Relaxed crystal structures

NiPdF4 (I41md), relaxed in r2SCAN+U:
{"group": "I4_1md", "cell": {"a": 6.839, "c": 6.452}, "sites": [["Ni", "4a", 0, 0, 0], ["Pd", "4a", 0, 0, 0.5013], ["F", "8b", 0, 0.2993, 0.0177], ["F", "8b", 0, 0.31, 0.4848]]}

NiCoF5 (C2), relaxed in r2SCAN+U:
{"group": "C2", "cell": {"a": 12.568, "b": 4.752, "c": 5.463, "beta": 104.39}, "sites": [["Co", "4c", 0.1404, 0.257, 0.0328], ["Ni", "4c", 0.1425, 0.746, 0.5374], ["F", "2a", 0, 0.086, 0], ["F", "2b", 0, 0.9038, 0.5], ["F", "4c", 0.1088, 0.4057, 0.7174], ["F", "4c", 0.103, 0.5554, 0.2112], ["F", "4c", 0.2005, 0.078, 0.3642], ["F", "4c", 0.2041, 0.9249, 0.8877]]}

RbNiF3 (P63/mmc), relaxed in r2SCAN+U:
{"group": "P6_3/mmc", "cell": {"a": 5.926, "c": 5.17}, "sites": [["Rb", "2d", "1/3", "2/3", 0.75], ["Ni", "2a", 0, 0, 0], ["F", "6h", 0.15, 0.3, 0.25]]}
